Relaxed structures from a DFT study of these cases:
- tricarbonyl(trimethylenemethane)ruthenium adsorbed on a full inhibitor layer of HCOOH (bound by HCOOH + OH* → CHO2* + H2O; 4.1 per nm²) on amorphous SiO2 with 4.1 OH per nm²
- the reaction Ru(tmm)(CO)3 → Ru(tmm)(CO)2* + CO (Ru(tmm)(CO)3 = tricarbonyl(trimethylenemethane)ruthenium) at a full inhibitor layer of HCOOH (bound by HCOOH + OH* → CHO2* + H2O; 4.1 per nm²) on amorphous SiO2 with 4.1 OH per nm²
- the reaction [CHO2]* + Ru(tmm)(CO)3 → [CHO2]Ru(tmm)(CO)2* + CO (Ru(tmm)(CO)3 = tricarbonyl(trimethylenemethane)ruthenium) at a full inhibitor layer of HCOOH (bound by HCOOH + OH* → CHO2* + H2O; 4.1 per nm²) on amorphous SiO2 with 4.1 OH per nm²
- tricarbonyl(trimethylenemethane)ruthenium adsorbed on a full inhibitor layer of HCOOH (bound by HCOOH + OH* → CHO2* + H2O; 4.1 per nm²), less one molecule per cell, on amorphous SiO2 with 4.1 OH per nm²
- the reaction O-H* + Ru(tmm)(CO)3 → O-Ru(CO)3(tmm·H)* (Ru(tmm)(CO)3 = tricarbonyl(trimethylenemethane)ruthenium) at a full inhibitor layer of HCOOH (bound by HCOOH + OH* → CHO2* + H2O; 4.1 per nm²), less one molecule per cell, on amorphous SiO2 with 4.1 OH per nm²
- the reaction [CHO2]* + Ru(tmm)(CO)3 → [CHO2]Ru(tmm)(CO)2* + CO (Ru(tmm)(CO)3 = tricarbonyl(trimethylenemethane)ruthenium) at a full inhibitor layer of HCOOH (bound by HCOOH + OH* → CHO2* + H2O; 4.1 per nm²), less one molecule per cell, on amorphous SiO2 with 4.1 OH per nm²
- the reaction Ru(tmm)(CO)3 → Ru(tmm)(CO)2* + CO (Ru(tmm)(CO)3 = tricarbonyl(trimethylenemethane)ruthenium) at a full inhibitor layer of HCOOH (bound by HCOOH + OH* → CHO2* + H2O; 4.1 per nm²), less one molecule per cell, on amorphous SiO2 with 4.1 OH per nm²

They can include metastable forms and reference structures, such as a clean host or a free molecule. Learned potentials proposed many of the starting structures, and made any amorphous part.

A slab (C5H12O65Si29), relaxed in r2SCAN+rVV10 with the first 34 atoms held:
111
Lattice="12.0481 0 0 -0.1842 12.0409 0 0 0 25" pbc="T T F"
H 6.495 8.504 6
H 1.397 2.37 6.221
H 5.891 4.253 6.189
H 11.44 11.547 6.235
O 0.269 11.591 6.618
O 0.771 2.226 6.933
O 8.161 3.645 7.092
H 10.633 4.226 7.212
Si 6.606 3.958 7.436
Si 6.571 8.685 7.449
Si 0.771 0.764 7.654
O 7.192 10.182 7.744
H 2.94 4.14 7.884
Si 9.444 3.98 8.027
O 5.941 2.668 8.148
O 7.549 7.546 8.092
O 5.076 8.57 8.086
O 2.237 0.405 8.21
O 6.488 5.182 8.481
O 9.145 0.083 8.704
O 11.695 0.874 8.784
O 9.067 5.368 8.81
O 3.884 10.753 8.875
O 9.703 2.679 8.951
Si 7.654 6.183 8.968
Si 7.948 10.878 9.001
Si 3.326 0.06 9.347
Si 10.2 1.178 9.301
Si 4.285 9.267 9.312
O 8.806 9.659 9.647
O 2.968 8.441 9.835
O 6.863 11.426 10.101
O 5.329 9.28 10.562
O 2.308 11.819 10.685
Si 3.008 4.296 9.33
O 3.012 5.892 9.458
O 4.471 1.163 9.656
Si 5.355 2.515 9.658
O 4.378 3.747 9.988
O 1.8 3.601 10.158
O 7.305 6.456 10.516
Si 2.854 7.021 10.57
O 6.532 2.627 10.777
O 10.33 1.099 10.905
Si 9.191 9.481 11.221
O 1.407 6.792 11.274
O 11.724 3.281 11.545
O 10.665 10.014 11.521
O 4.135 7.028 11.578
Si 1.293 3.306 11.673
O 9.011 7.963 11.732
Si 7.095 11.484 11.711
O 9.029 3.172 11.768
Si 10.448 2.369 11.916
Si 4.976 8.393 11.921
Si 7.59 2.446 11.984
Si 7.677 7.074 11.952
Si 1.996 0.279 12.14
O 7.917 0.869 12.082
O 8.16 10.356 12.091
O 1.95 1.916 12.215
O 0.309 11.799 12.314
O 6.409 7.93 12.524
O 1.683 4.575 12.648
Si 1.163 6.121 12.731
O 5.849 11.292 12.73
Si 11.41 10.617 12.824
O 4.004 9.228 12.897
O 8.013 5.908 13.009
O 2.762 11.579 13.22
O 11.69 6.136 13.326
O 10.741 1.83 13.402
O 0.208 9.355 13.379
O 7.04 2.829 13.469
O 1.915 7.172 13.73
O 10.354 11.268 13.899
Si 3.351 10.268 13.965
H 5.745 5.595 14.268
Si 1.133 8.472 14.37
Si 5.893 11.346 14.372
Si 10.263 0.732 14.469
Si 8.56 5.652 14.502
O 9.209 4.181 14.57
O 8.731 1.09 14.836
Si 7.346 1.924 14.796
O 7.165 10.386 14.81
O 6.182 0.818 14.87
Si 11.283 6.488 14.877
O 9.694 6.741 14.941
O 2.276 9.475 14.89
O 4.533 10.732 14.951
O 1.035 0.331 15.228
C 5.988 5.74 15.333
O 0.08 7.778 15.41
H 9.509 3.881 15.454
O 7.321 5.858 15.57
O 11.621 5.189 15.829
O 11.031 0.933 15.917
C 0.298 0.726 16.091
O 7.094 2.838 16.139
H 8.492 9.561 16.078
C 7.697 10.319 16.051
C 0.773 4.697 16.228
H 1.597 5.426 16.163
O 5.182 5.796 16.207
O 0.895 3.58 16.619
O 7.355 10.994 16.975
H 0.6 0.957 17.116
O 9.063 3.364 17.107
C 7.867 3.245 17.152
H 7.26 3.483 18.032

A slab (C5H12O65Si29), relaxed in r2SCAN+rVV10 with the first 34 atoms held:
111
Lattice="12.0481 0 0 -0.1842 12.0409 0 0 0 25" pbc="T T F"
H 6.495 8.504 6
H 1.397 2.37 6.221
H 5.891 4.253 6.189
H 11.44 11.547 6.235
O 0.269 11.591 6.618
O 0.771 2.226 6.933
O 8.161 3.645 7.092
H 10.633 4.226 7.212
Si 6.606 3.958 7.436
Si 6.571 8.685 7.449
Si 0.771 0.764 7.654
O 7.192 10.182 7.744
H 2.94 4.14 7.884
Si 9.444 3.98 8.027
O 5.941 2.668 8.148
O 7.549 7.546 8.092
O 5.076 8.57 8.086
O 2.237 0.405 8.21
O 6.488 5.182 8.481
O 9.145 0.083 8.704
O 11.695 0.874 8.784
O 9.067 5.368 8.81
O 3.884 10.753 8.875
O 9.703 2.679 8.951
Si 7.654 6.183 8.968
Si 7.948 10.878 9.001
Si 3.326 0.06 9.347
Si 10.2 1.178 9.301
Si 4.285 9.267 9.312
O 8.806 9.659 9.647
O 2.968 8.441 9.835
O 6.863 11.426 10.101
O 5.329 9.28 10.562
O 2.308 11.819 10.685
Si 3.003 4.294 9.331
O 2.989 5.89 9.461
O 4.472 1.165 9.659
Si 5.359 2.518 9.665
O 4.375 3.748 9.986
O 1.795 3.593 10.159
O 7.307 6.448 10.52
Si 2.851 7.021 10.573
O 6.527 2.633 10.801
O 10.331 1.097 10.907
Si 9.206 9.48 11.212
O 1.411 6.794 11.297
O 10.69 10 11.494
O 11.728 3.264 11.575
O 4.142 7.02 11.564
Si 1.3 3.301 11.677
O 9.014 7.964 11.714
Si 7.107 11.476 11.708
O 9.032 3.17 11.803
Si 10.446 2.355 11.931
Si 7.67 7.089 11.947
Si 4.971 8.387 11.913
Si 7.588 2.442 12.011
Si 2.01 0.28 12.143
O 7.92 0.863 12.071
O 8.193 10.368 12.089
O 1.965 1.916 12.222
O 0.324 11.798 12.316
O 6.413 7.964 12.513
O 1.692 4.568 12.651
O 5.867 11.26 12.73
Si 1.18 6.116 12.754
Si 11.438 10.594 12.797
O 3.978 9.219 12.874
O 8.011 5.97 13.051
O 2.782 11.588 13.226
O 0.251 9.334 13.335
O 10.717 1.818 13.428
O 11.715 6.11 13.376
O 7.078 2.776 13.518
O 1.939 7.164 13.749
O 10.386 11.229 13.883
Si 3.356 10.261 13.953
Si 1.157 8.472 14.364
Si 5.91 11.286 14.372
Si 10.265 0.678 14.467
Si 8.396 6.021 14.612
O 8.727 0.99 14.836
Si 7.353 1.841 14.826
O 5.437 5.636 14.761
O 7.195 10.338 14.796
O 6.168 0.756 14.89
Si 11.245 6.57 14.879
O 9.693 6.976 14.866
O 2.282 9.485 14.893
O 4.552 10.668 14.945
O 8.762 4.52 15.049
O 1.059 0.421 15.214
H 1.189 4.567 15.308
O 0.099 7.816 15.413
C 5.914 6.491 15.451
O 7.229 6.781 15.512
O 11.02 0.848 15.928
O 11.42 5.317 15.935
H 8.861 4.318 15.986
C 0.35 4.391 16
C 0.293 0.687 16.101
H 5.348 7.15 16.121
H 8.448 9.48 16.121
C 7.6 10.176 16.078
O 7.301 2.695 16.22
H 5.308 3.199 16.345
O 0.296 3.464 16.749
C 6.311 3.479 16.699
O 7.098 10.72 17.016
H 0.571 0.824 17.15
O 6.541 4.381 17.445

A slab (C12H18O68RuSi29), relaxed in r2SCAN+rVV10 with the first 34 atoms held:
128
Lattice="12.0481 0 0 -0.1842 12.0409 0 0 0 30" pbc="T T F"
H 6.495 8.504 6
H 1.397 2.37 6.221
H 5.891 4.253 6.189
H 11.44 11.547 6.235
O 0.269 11.591 6.618
O 0.771 2.226 6.933
O 8.161 3.645 7.092
H 10.633 4.226 7.212
Si 6.606 3.958 7.436
Si 6.571 8.685 7.449
Si 0.771 0.764 7.654
O 7.192 10.182 7.744
H 2.94 4.14 7.884
Si 9.444 3.98 8.027
O 5.941 2.668 8.148
O 7.549 7.546 8.092
O 5.076 8.57 8.086
O 2.237 0.405 8.21
O 6.488 5.182 8.481
O 9.145 0.083 8.704
O 11.695 0.874 8.784
O 9.067 5.368 8.81
O 3.884 10.753 8.875
O 9.703 2.679 8.951
Si 7.654 6.183 8.968
Si 7.948 10.878 9.001
Si 3.326 0.06 9.346
Si 10.2 1.178 9.301
Si 4.285 9.267 9.312
O 8.806 9.659 9.647
O 2.968 8.441 9.835
O 6.863 11.426 10.101
O 5.329 9.28 10.562
O 2.308 11.819 10.685
Si 3.02 4.3 9.325
O 3.052 5.898 9.418
O 4.471 1.162 9.655
Si 5.356 2.512 9.656
O 4.38 3.741 9.992
O 1.806 3.627 10.164
Si 2.864 7.01 10.541
O 7.363 6.381 10.561
O 6.536 2.618 10.771
O 10.324 1.093 10.908
O 1.4 6.76 11.197
Si 9.178 9.461 11.226
O 11.73 3.266 11.541
O 10.655 10.001 11.534
O 4.129 7.015 11.563
O 9.039 3.193 11.727
Si 1.298 3.319 11.673
O 9 7.947 11.745
Si 7.098 11.491 11.702
Si 10.442 2.375 11.902
Si 4.964 8.382 11.904
Si 7.604 2.465 11.97
Si 7.673 7.041 12.01
Si 1.982 0.284 12.133
O 7.909 0.88 12.107
O 8.155 10.359 12.084
O 1.952 1.924 12.213
O 0.287 11.821 12.311
O 6.41 7.966 12.469
O 1.653 4.592 12.652
Si 1.146 6.15 12.675
O 5.81 11.3 12.664
Si 11.376 10.646 12.829
O 3.988 9.23 12.868
O 11.666 6.205 13.241
O 2.743 11.585 13.22
O 7.937 6.033 13.262
O 10.66 1.891 13.425
O 0.176 9.41 13.441
O 7.117 2.907 13.455
O 1.911 7.223 13.635
Si 3.346 10.266 13.938
O 10.28 11.321 13.855
Si 5.861 11.392 14.296
Si 1.146 8.486 14.353
Si 10.18 0.764 14.466
O 7.237 10.607 14.723
O 6.09 0.877 14.751
Si 7.266 1.974 14.782
Si 8.223 6.415 14.844
Si 11.227 6.583 14.774
O 9.723 7.085 14.827
O 8.672 1.168 14.91
O 5.321 6.659 14.924
O 2.299 9.468 14.886
O 4.546 10.724 14.913
O 0.967 0.175 15.224
H 5.746 4.267 15.189
C 5.935 7.65 15.226
O 7.266 7.76 15.19
O 0.153 7.734 15.402
H 1.447 5.223 15.639
H 5.47 8.58 15.579
O 11.427 5.202 15.669
O 10.991 0.888 15.902
C 0.572 4.608 15.906
H 8.76 10.068 15.908
O 8.131 5.367 16.019
C 7.712 10.38 15.963
C 0.243 0.606 16.078
O 6.938 2.848 16.113
C 5.974 3.811 16.16
O 0.657 3.519 16.388
H 9.555 3.574 16.447
O 7.076 10.502 16.97
H 0.552 0.816 17.108
O 5.437 4.099 17.187
H 8.928 2.241 17.437
C 9.599 3.094 17.425
H 10.623 2.759 17.569
C 9.127 7.715 17.632
O 9.751 8.668 17.56
C 6.37 6.606 17.99
Ru 8.236 6.087 18.099
O 5.307 6.996 18.095
H 11.06 5.16 18.174
C 9.261 4.056 18.513
H 7.25 3.348 18.749
C 10.167 5.109 18.782
C 7.991 4.042 19.122
H 10.285 5.491 19.789
C 8.196 6.72 19.834
H 7.871 4.336 20.158
O 8.16 7.128 20.902

A slab (C5H12O65Si29), relaxed in r2SCAN+rVV10 with the first 34 atoms held:
111
Lattice="12.0481 0 0 -0.1842 12.0409 0 0 0 25" pbc="T T F"
H 6.495 8.504 6
H 1.397 2.37 6.221
H 5.891 4.253 6.189
H 11.44 11.547 6.235
O 0.269 11.591 6.618
O 0.771 2.226 6.933
O 8.161 3.645 7.092
H 10.633 4.226 7.212
Si 6.606 3.958 7.436
Si 6.571 8.685 7.449
Si 0.771 0.764 7.654
O 7.192 10.182 7.744
H 2.94 4.14 7.884
Si 9.444 3.98 8.027
O 5.941 2.668 8.148
O 7.549 7.546 8.092
O 5.076 8.57 8.086
O 2.237 0.405 8.21
O 6.488 5.182 8.481
O 9.145 0.083 8.704
O 11.695 0.874 8.784
O 9.067 5.368 8.81
O 3.884 10.753 8.875
O 9.703 2.679 8.951
Si 7.654 6.183 8.968
Si 7.948 10.878 9.001
Si 3.326 0.06 9.347
Si 10.2 1.178 9.301
Si 4.285 9.267 9.312
O 8.806 9.659 9.647
O 2.968 8.441 9.835
O 6.863 11.426 10.101
O 5.329 9.28 10.562
O 2.308 11.819 10.685
Si 2.988 4.289 9.334
O 2.945 5.883 9.482
O 4.471 1.168 9.661
Si 5.353 2.526 9.665
O 4.373 3.759 9.979
O 1.795 3.553 10.151
O 7.316 6.436 10.528
Si 2.83 7.027 10.587
O 6.519 2.648 10.808
O 10.324 1.09 10.904
Si 9.212 9.478 11.213
O 1.401 6.828 11.335
O 10.7 9.989 11.499
O 11.739 3.255 11.582
O 4.136 7.02 11.563
Si 1.311 3.299 11.684
O 9.004 7.967 11.718
Si 7.112 11.477 11.704
O 9.042 3.178 11.767
Si 10.451 2.355 11.917
Si 4.962 8.389 11.908
Si 7.601 2.459 11.997
Si 7.662 7.088 11.957
Si 2.012 0.282 12.143
O 7.897 0.874 12.084
O 8.211 10.386 12.088
O 1.975 1.913 12.231
O 0.323 11.804 12.322
O 6.403 7.972 12.506
O 1.727 4.581 12.612
O 5.869 11.239 12.719
Si 1.192 6.108 12.785
Si 11.454 10.583 12.799
O 3.972 9.222 12.872
O 7.973 5.998 13.103
O 2.785 11.591 13.23
O 0.29 9.336 13.321
O 10.673 1.795 13.407
O 11.728 6.102 13.41
O 7.149 2.815 13.526
O 1.955 7.157 13.779
O 10.391 11.206 13.889
Si 3.353 10.26 13.954
Si 1.172 8.471 14.372
Si 5.91 11.274 14.354
Si 10.259 0.657 14.452
Si 8.338 6.188 14.672
O 8.721 0.955 14.849
Si 7.354 1.824 14.793
O 9.705 7.054 14.801
O 7.195 10.34 14.805
O 6.164 0.752 14.857
Si 11.243 6.603 14.891
O 2.297 9.484 14.908
O 4.559 10.662 14.944
O 5.56 5.66 15.107
O 0.231 3.588 15.16
O 1.031 0.189 15.265
O 8.626 4.819 15.435
O 7.198 7.17 15.397
O 0.095 7.853 15.417
C 5.922 6.75 15.455
H 7.918 4.261 15.799
O 11.036 0.894 15.899
H 5.266 7.532 15.862
C 11.703 4.155 16.045
C 0.303 0.692 16.073
O 7.218 2.75 16.146
O 11.39 5.457 16.06
H 8.518 9.56 16.103
C 7.688 10.275 16.056
H 11.372 3.679 16.978
O 7.277 10.92 16.98
H 0.62 1.032 17.067
C 6.986 2.308 17.429
H 6.802 1.226 17.482
O 6.999 3.064 18.343

A slab (C12H18O68RuSi29), relaxed in r2SCAN+rVV10 with the first 34 atoms held:
128
Lattice="12.0481 0 0 -0.1842 12.0409 0 0 0 30" pbc="T T F"
H 6.495 8.504 6
H 1.397 2.37 6.221
H 5.891 4.253 6.189
H 11.44 11.547 6.235
O 0.269 11.591 6.618
O 0.771 2.226 6.933
O 8.161 3.645 7.092
H 10.633 4.226 7.212
Si 6.606 3.958 7.436
Si 6.571 8.685 7.449
Si 0.771 0.764 7.654
O 7.192 10.182 7.744
H 2.94 4.14 7.884
Si 9.444 3.98 8.027
O 5.941 2.668 8.148
O 7.549 7.546 8.092
O 5.076 8.57 8.086
O 2.237 0.405 8.21
O 6.488 5.182 8.481
O 9.145 0.083 8.704
O 11.695 0.874 8.784
O 9.067 5.368 8.81
O 3.884 10.753 8.875
O 9.703 2.679 8.951
Si 7.654 6.183 8.968
Si 7.948 10.878 9.001
Si 3.326 0.06 9.346
Si 10.2 1.178 9.301
Si 4.285 9.267 9.312
O 8.806 9.659 9.647
O 2.968 8.441 9.835
O 6.863 11.426 10.101
O 5.329 9.28 10.562
O 2.308 11.819 10.685
Si 3.004 4.297 9.331
O 2.998 5.893 9.461
O 4.472 1.164 9.657
Si 5.357 2.518 9.663
O 4.374 3.747 9.985
O 1.794 3.604 10.164
O 7.315 6.441 10.525
Si 2.856 7.023 10.574
O 6.526 2.632 10.795
O 10.336 1.095 10.904
Si 9.197 9.474 11.217
O 1.418 6.803 11.297
O 10.679 10.001 11.507
O 11.723 3.274 11.573
O 4.142 7.024 11.573
Si 1.295 3.311 11.68
O 9.01 7.96 11.721
Si 7.107 11.481 11.707
O 9.032 3.179 11.781
Si 10.441 2.361 11.914
Si 4.976 8.39 11.916
Si 7.594 2.441 11.995
Si 7.672 7.075 11.962
Si 2 0.284 12.139
O 7.937 0.866 12.052
O 8.177 10.36 12.09
O 1.953 1.92 12.222
O 0.313 11.803 12.314
O 6.411 7.955 12.516
O 1.671 4.578 12.66
O 5.861 11.299 12.731
Si 1.171 6.129 12.752
Si 11.428 10.602 12.806
O 3.988 9.232 12.875
O 8.002 5.961 13.074
O 2.768 11.593 13.225
O 11.69 6.166 13.327
O 0.247 9.347 13.348
O 10.702 1.822 13.41
O 7.086 2.773 13.501
O 1.919 7.171 13.763
O 10.372 11.236 13.889
Si 3.353 10.27 13.95
Si 1.155 8.487 14.372
Si 5.902 11.299 14.371
Si 10.248 0.689 14.458
H 11.548 3.682 14.636
Si 8.413 5.964 14.639
O 8.705 0.989 14.811
Si 7.335 1.845 14.812
O 7.168 10.322 14.772
O 6.155 0.763 14.92
Si 11.252 6.552 14.862
O 9.699 6.944 14.851
O 2.289 9.489 14.897
O 4.539 10.694 14.947
O 5.699 5.106 15.047
O 8.904 4.513 15.115
O 0.997 0.25 15.273
O 0.071 7.84 15.419
C 11.961 4.033 15.591
C 5.997 6.115 15.624
O 7.226 6.671 15.559
H 8.39 4.047 15.798
O 11 0.932 15.903
O 11.707 5.334 15.851
H 8.405 9.359 16.04
C 7.621 10.128 16.03
C 0.257 0.685 16.116
O 7.288 2.764 16.169
H 5.334 6.705 16.267
O 0.525 3.353 16.355
H 10.761 10.501 16.628
H 5.5 2.166 17.009
O 7.219 10.724 16.987
C 6.284 2.928 17.098
H 1.224 10.467 17.067
H 0.535 0.896 17.151
C 4.618 8.939 17.569
C 10.627 10.045 17.602
Ru 11.775 8.133 17.783
O 6.328 3.808 17.889
C 10.312 6.962 17.944
C 0.986 9.99 18.011
H 9.616 10.036 17.99
O 9.396 6.283 18.113
C 1.029 6.878 18.336
O 4.397 9.769 18.296
C 11.711 10.051 18.529
H 1.805 9.883 18.709
O 1.825 6.162 18.751
C 11.498 9.15 19.643
H 10.498 9.064 20.052
H 0.255 9.012 20.355

A slab (C11H18O67RuSi29), relaxed in r2SCAN+rVV10 with the first 34 atoms held:
126
Lattice="12.0481 0 0 -0.1842 12.0409 0 0 0 30" pbc="T T F"
H 6.495 8.504 6
H 1.397 2.37 6.221
H 5.891 4.253 6.189
H 11.44 11.547 6.235
O 0.269 11.591 6.618
O 0.771 2.226 6.933
O 8.161 3.645 7.092
H 10.633 4.226 7.212
Si 6.606 3.958 7.436
Si 6.571 8.685 7.449
Si 0.771 0.764 7.654
O 7.192 10.182 7.744
H 2.94 4.14 7.884
Si 9.444 3.98 8.027
O 5.941 2.668 8.148
O 7.549 7.546 8.092
O 5.076 8.57 8.086
O 2.237 0.405 8.21
O 6.488 5.182 8.481
O 9.145 0.083 8.704
O 11.695 0.874 8.784
O 9.067 5.368 8.81
O 3.884 10.753 8.875
O 9.703 2.679 8.951
Si 7.654 6.183 8.968
Si 7.948 10.878 9.001
Si 3.326 0.06 9.346
Si 10.2 1.178 9.301
Si 4.285 9.267 9.312
O 8.806 9.659 9.647
O 2.968 8.441 9.835
O 6.863 11.426 10.101
O 5.329 9.28 10.562
O 2.308 11.819 10.685
Si 3.003 4.298 9.33
O 2.997 5.893 9.461
O 4.472 1.164 9.658
Si 5.356 2.518 9.662
O 4.372 3.747 9.985
O 1.792 3.605 10.161
O 7.315 6.443 10.526
Si 2.857 7.023 10.575
O 6.525 2.635 10.793
O 10.335 1.095 10.904
Si 9.2 9.475 11.216
O 1.419 6.803 11.299
O 10.682 10.003 11.504
O 11.723 3.274 11.571
O 4.143 7.024 11.572
Si 1.295 3.311 11.677
O 9.01 7.961 11.722
Si 7.108 11.48 11.707
O 9.031 3.179 11.781
Si 10.441 2.361 11.914
Si 4.974 8.392 11.915
Si 7.592 2.444 11.994
Si 7.67 7.079 11.962
Si 2.004 0.285 12.14
O 7.93 0.868 12.053
O 8.183 10.364 12.09
O 1.955 1.921 12.216
O 0.318 11.802 12.319
O 6.41 7.96 12.516
O 1.673 4.576 12.658
O 5.868 11.286 12.736
Si 1.172 6.127 12.753
Si 11.429 10.602 12.806
O 3.981 9.233 12.87
O 7.993 5.965 13.076
O 2.776 11.599 13.228
O 11.692 6.161 13.329
O 0.244 9.344 13.345
O 10.703 1.823 13.41
O 7.083 2.778 13.5
O 1.92 7.169 13.765
O 10.372 11.237 13.887
Si 3.356 10.272 13.95
Si 1.155 8.487 14.369
Si 5.906 11.294 14.377
Si 10.247 0.69 14.457
H 11.571 3.683 14.648
Si 8.412 5.967 14.638
O 8.702 0.99 14.805
Si 7.331 1.844 14.807
O 9.698 6.948 14.843
O 7.176 10.329 14.796
O 6.15 0.763 14.913
Si 11.249 6.554 14.86
O 2.286 9.492 14.89
O 4.546 10.68 14.948
O 8.902 4.515 15.111
O 5.67 5.136 15.068
O 0.996 0.262 15.276
O 0.068 7.841 15.415
C 11.943 4.036 15.619
O 7.234 6.669 15.573
C 6.003 6.126 15.657
H 8.388 4.051 15.795
O 10.995 0.931 15.904
O 11.687 5.339 15.861
C 0.252 0.687 16.121
H 8.432 9.415 16.083
C 7.65 10.185 16.055
O 7.281 2.768 16.16
H 5.362 6.708 16.332
O 0.471 3.357 16.411
H 10.847 10.546 16.672
H 5.532 2.128 17.046
H 1.302 10.439 17.042
O 7.267 10.821 16.993
C 6.289 2.921 17.102
H 0.525 0.892 17.158
C 10.72 10.086 17.645
Ru 11.809 8.138 17.776
O 6.316 3.821 17.871
C 10.307 7.02 17.958
C 1.084 9.951 17.984
O 9.364 6.385 18.145
H 9.718 10.106 18.054
C 1.03 6.833 18.289
C 11.828 10.046 18.545
H 1.926 9.806 18.649
O 1.807 6.084 18.682
C 11.614 9.141 19.655
H 10.623 9.083 20.089
H 0.384 8.968 20.343

A slab (C12H18O68RuSi29), relaxed in r2SCAN+rVV10 with the first 34 atoms held:
128
Lattice="12.0481 0 0 -0.1842 12.0409 0 0 0 30" pbc="T T F"
H 6.495 8.504 6
H 1.397 2.37 6.221
H 5.891 4.253 6.189
H 11.44 11.547 6.235
O 0.269 11.591 6.618
O 0.771 2.226 6.933
O 8.161 3.645 7.092
H 10.633 4.226 7.212
Si 6.606 3.958 7.436
Si 6.571 8.685 7.449
Si 0.771 0.764 7.654
O 7.192 10.182 7.744
H 2.94 4.14 7.884
Si 9.444 3.98 8.027
O 5.941 2.668 8.148
O 7.549 7.546 8.092
O 5.076 8.57 8.086
O 2.237 0.405 8.21
O 6.488 5.182 8.481
O 9.145 0.083 8.704
O 11.695 0.874 8.784
O 9.067 5.368 8.81
O 3.884 10.753 8.875
O 9.703 2.679 8.951
Si 7.654 6.183 8.968
Si 7.948 10.878 9.001
Si 3.326 0.06 9.346
Si 10.2 1.178 9.301
Si 4.285 9.267 9.312
O 8.806 9.659 9.647
O 2.968 8.441 9.835
O 6.863 11.426 10.101
O 5.329 9.28 10.562
O 2.308 11.819 10.685
Si 2.997 4.3 9.33
O 2.991 5.896 9.455
O 4.474 1.165 9.659
Si 5.353 2.523 9.665
O 4.369 3.751 9.982
O 1.787 3.605 10.157
O 7.319 6.438 10.529
Si 2.844 7.021 10.573
O 6.518 2.654 10.81
O 10.318 1.09 10.908
Si 9.214 9.48 11.21
O 1.405 6.791 11.292
O 10.706 9.987 11.473
O 11.724 3.259 11.569
O 4.136 7.021 11.567
Si 1.298 3.309 11.677
O 9.003 7.972 11.726
Si 7.11 11.474 11.705
O 9.034 3.175 11.786
Si 10.444 2.354 11.921
Si 4.957 8.393 11.911
Si 7.588 2.458 12.007
Si 7.66 7.093 11.959
Si 2.014 0.291 12.141
O 7.888 0.875 12.08
O 8.221 10.393 12.087
O 1.96 1.921 12.206
O 0.324 11.81 12.301
O 6.399 7.974 12.508
O 1.671 4.573 12.651
O 5.873 11.226 12.724
Si 1.168 6.12 12.756
Si 11.466 10.581 12.769
O 3.961 9.227 12.866
O 7.977 6.003 13.105
O 2.786 11.602 13.227
O 11.689 6.138 13.349
O 0.3 9.337 13.289
O 10.694 1.819 13.425
O 7.136 2.803 13.539
O 1.932 7.168 13.741
O 10.408 11.202 13.863
Si 3.346 10.268 13.951
Si 10.269 0.645 14.438
Si 1.169 8.479 14.362
Si 5.909 11.253 14.36
O 3.831 2.904 14.517
Si 8.322 6.17 14.678
O 8.721 0.921 14.804
Si 7.353 1.793 14.789
O 7.186 10.303 14.804
O 6.169 0.725 14.876
Si 11.254 6.602 14.859
O 9.704 7 14.861
O 2.276 9.507 14.897
O 4.554 10.649 14.944
O 1.041 0.436 15.179
O 5.621 5.561 15.187
C 3.24 3.291 15.427
O 8.614 4.79 15.424
O 7.189 7.147 15.413
O 0.064 7.874 15.384
C 5.931 6.671 15.521
H 7.9 4.217 15.757
O 11.003 0.839 15.91
O 11.703 5.404 15.888
H 5.248 7.415 15.949
C 7.726 10.241 16.035
C 0.283 0.681 16.076
H 8.533 9.498 16.06
O 7.305 2.695 16.167
H 10.489 3.784 16.165
C 11.514 4.154 16.251
O 2.855 6.862 16.561
O 0.37 3.466 16.681
C 2.632 5.732 16.676
O 7.377 10.912 16.965
H 0.568 0.798 17.124
Ru 2.508 3.908 17.058
C 7.651 2.246 17.424
H 7.565 1.155 17.53
H 5.119 3.226 17.681
H 3.547 1.334 17.842
C 4.368 3.862 18.131
C 2.826 2.022 18.267
O 7.985 3.01 18.269
C 9.092 6.006 18.305
H 4.727 4.827 18.471
O 8.019 6.3 18.477
H 1.917 1.583 18.664
C 3.283 3.238 18.852
C 2.282 4.157 19.282
H 1.341 3.769 19.657
H 2.586 5.125 19.659
